Relaxed structures: Fm-3m Rh2P(100) on Fm-3m Cu(100)

2 cells of Rh2P(100) on 5 of Cu(100), with [010] along [01-3]; the film is strained by +2.6% and +2.6% in the plane and −0.8% along its normal. The learned potential PET-MAD placed the film on the substrate, for up to three pairs of terminations. DFT then relaxed up to 6 Å on each side of the interface, with the rest of the substrate held and the rest of the film rigid, and the same atoms of each slab alone.

The interface (35 Cu, 10 P and 20 Rh atoms), relaxed in r2SCAN+rVV10:
65
Lattice="2.5239 5.0479 0 -5.0479 2.5239 0 0 0 38.4" pbc="T T F"
Cu -2.524 2.523 7.012
Cu 0 2.523 7.012
Cu -2.524 5.047 7.012
Cu 0 5.047 7.012
Cu -2.524 7.57 7.012
Cu -1.263 1.261 8.73
Cu -3.787 3.784 8.73
Cu -1.263 3.784 8.73
Cu 1.261 3.784 8.73
Cu -1.263 6.308 8.73
Cu 0.001 0.001 10.508
Cu -2.523 2.525 10.508
Cu 0.001 2.525 10.508
Cu -2.523 5.049 10.508
Cu 0.001 5.049 10.508
Cu -1.262 1.262 12.262
Cu -3.786 3.786 12.262
Cu -1.262 3.786 12.262
Cu 1.262 3.786 12.262
Cu -1.262 6.31 12.262
Cu -5.047 2.524 14.038
Cu -2.526 2.521 14.038
Cu -0.002 2.524 14.038
Cu -2.524 5.047 14.035
Cu 0.001 5.045 14.038
Cu -1.263 1.259 15.807
Cu -3.779 3.795 15.809
Cu -1.275 3.791 15.809
Cu 1.273 3.776 15.809
Cu -1.27 6.295 15.809
Cu -2.535 2.546 17.537
Cu 0.026 2.531 17.535
Cu -0.028 5.034 17.536
Cu -2.515 7.541 17.535
Cu -2.525 5.044 17.724
Rh -1.267 3.405 19.544
Rh -4.162 3.784 19.542
Rh 1.264 4.154 19.542
Rh -0.889 6.301 19.545
P -1.264 1.253 20.579
P -2.527 5.04 20.674
Rh 0.586 1.984 22.074
Rh -2.001 3.099 22.073
Rh 1.993 4.446 22.074
Rh -0.593 5.561 22.074
P -3.79 2.51 23.45
P -0.004 3.772 23.45
Rh 0.627 1.879 24.785
Rh -1.897 3.141 24.785
Rh 1.889 4.402 24.785
Rh -0.635 5.665 24.785
P -1.266 1.248 26.149
P -2.528 5.034 26.149
Rh 0.625 1.876 27.5
Rh -1.9 3.138 27.5
Rh 1.886 4.4 27.5
Rh -0.637 5.662 27.5
P -3.793 2.508 28.827
P -0.007 3.77 28.827
Rh 0.625 1.878 30.221
Rh -1.9 3.14 30.221
Rh 1.886 4.402 30.221
Rh -0.637 5.664 30.221
P -1.269 1.246 31.362
P -2.531 5.032 31.362

The strained slab of Fm-3m Rh2P(100) alone (10 P and 20 Rh atoms), relaxed in r2SCAN+rVV10:
30
Lattice="2.5239 5.0479 0 -5.0479 2.5239 0 0 0 25.6" pbc="T T F"
Rh -1.504 3.257 6.835
Rh -4.292 3.995 6.835
Rh 1.493 4.256 6.834
Rh -0.768 6.042 6.835
P -1.269 1.231 8.032
P -2.531 5.017 8.032
Rh 0.618 1.876 9.442
Rh -1.916 3.118 9.442
Rh 1.9 4.39 9.442
Rh -0.633 5.631 9.442
P -3.794 2.491 10.8
P -0.009 3.753 10.8
Rh 0.622 1.859 12.144
Rh -1.902 3.121 12.144
Rh 1.884 4.383 12.144
Rh -0.64 5.645 12.144
P -1.271 1.228 13.508
P -2.533 5.014 13.508
Rh 0.62 1.857 14.86
Rh -1.905 3.119 14.859
Rh 1.881 4.381 14.859
Rh -0.642 5.643 14.86
P -3.798 2.489 16.187
P -0.012 3.751 16.187
Rh 0.62 1.859 17.58
Rh -1.905 3.121 17.58
Rh 1.881 4.383 17.58
Rh -0.642 5.645 17.58
P -1.274 1.227 18.721
P -2.536 5.013 18.721
